Relaxed point defects in GaAlO3 (R3c)

Each is one defect in a periodic cell, named by the atoms that it adds and removes. Nearby atoms may have rearranged, and its site needn't be the most stable one. Unless it was free, the lattice is the bulk crystal's, which may come from another functional.

One O vacancy (Al24Ga24O71), relaxed in r2SCAN:
119
Lattice="0 5.6272 -8.7913 -9.7467 -8.4409 13.187 2.4367 7.0341 8.7913" pbc="T T T"
Al 0.01 5.633 -6.849
O -0.807 4.391 -5.555
Ga 0.001 5.609 -4.091
O -1.629 2.974 -3.357
O 0.808 7.176 -3.337
Al -0.001 2.818 -2.449
Ga -2.423 4.23 -1.895
Ga 0.013 8.436 -1.844
O -0.808 1.571 -1.15
O -3.386 2.744 -1.158
O -0.668 4.143 -1.155
O -0.963 6.961 -1.169
Al -2.438 1.407 -0.257
Al 0.008 5.64 -0.168
Ga 0.008 2.822 0.293
O -6.498 0.162 1.036
O -1.625 0.174 1.044
O -3.914 1.345 1.04
O 0.797 4.364 1.05
O -1.528 5.543 1.003
O 0.689 6.975 0.974
O 0.956 9.766 1.048
O -1.75 2.758 1.065
Al -4.868 0.006 1.943
Al -2.512 4.258 1.853
Al 0.01 8.352 1.938
Ga -2.422 1.418 2.496
Ga -0.175 5.294 2.841
O -5.671 -1.242 3.234
O -3.381 -0.064 3.232
O -5.537 1.335 3.231
O -0.666 1.355 3.24
O -3.192 3.018 3.225
O -3.102 5.537 3.221
O -0.796 7.154 3.243
O 1.487 8.357 3.237
Al -7.303 -1.402 4.135
Al -2.44 -1.41 4.14
Al -4.871 2.826 4.14
Al -2.427 7.046 4.131
Al 0.056 2.766 4.217
Ga -4.873 0.009 4.694
Ga -2.456 4.23 4.696
Ga 0.002 8.435 4.682
O -6.498 -2.651 5.427
O -8.789 -1.481 5.431
O -3.918 -1.476 5.428
O -6.635 -0.073 5.433
O -1.758 -0.078 5.429
O -4.053 1.583 5.415
O -1.469 2.762 5.403
O -4.199 4.145 5.429
O 0.687 4.129 5.449
O -1.622 5.776 5.428
O 0.952 6.955 5.444
O -1.758 8.354 5.438
Al -4.867 -2.806 6.328
Al -2.431 1.412 6.334
Al 0.004 5.626 6.358
Ga -7.31 -1.403 6.878
Ga -4.878 2.816 6.89
Ga -2.438 7.039 6.891
O -5.684 -4.058 7.628
O -8.265 -2.884 7.632
O -5.554 -1.491 7.618
O -8.119 0.151 7.645
O -3.259 0.167 7.612
O -5.828 1.334 7.625
O -3.112 2.739 7.619
O -0.805 4.381 7.638
O -3.388 5.556 7.628
O 1.484 5.558 7.642
O -0.68 6.949 7.637
Al -7.315 -4.222 8.537
Al -4.884 0.003 8.519
Al -2.438 4.226 8.54
Ga -4.892 -2.825 9.068
Ga -7.296 1.422 9.088
Ga -2.441 1.414 9.081
Ga -4.88 5.63 9.092
Ga 0.009 5.623 9.111
O -8.791 -4.302 9.826
O -6.637 -2.898 9.825
O -4.108 -1.245 9.802
O -6.362 -0.071 9.825
O -4.204 1.325 9.828
O -6.496 2.982 9.836
O -1.631 2.971 9.832
O -3.916 4.151 9.826
O -1.755 5.548 9.832
Al -7.304 -1.412 10.745
Al -4.867 2.826 10.734
Ga -7.311 -4.215 11.294
Ga -4.894 0.02 11.281
Ga -2.417 4.22 11.285
O -8.256 -5.706 12.019
O -8.109 -2.657 12.031
O -5.813 -1.477 12.021
O -7.964 -0.07 12.012
O -5.678 1.579 12.031
O -3.385 2.742 12.023
O -5.545 4.141 12.026
O -0.67 4.123 12.033
Al -7.307 1.411 12.94
Ga -7.319 -1.403 13.495
Ga -4.871 2.817 13.484
O -6.351 -2.882 14.227
O -6.495 0.166 14.222
O -3.913 1.331 14.218
O -6.63 2.735 14.226
Al -7.336 -4.195 15.127
Al -4.877 0.008 15.132
Ga -7.324 1.404 15.681
O -7.998 -2.914 16.44
O -5.682 -1.246 16.423
O -5.555 1.325 16.421
Al -7.321 -1.415 17.32
O -6.638 -0.083 18.623
Ga -7.307 -1.401 20.078
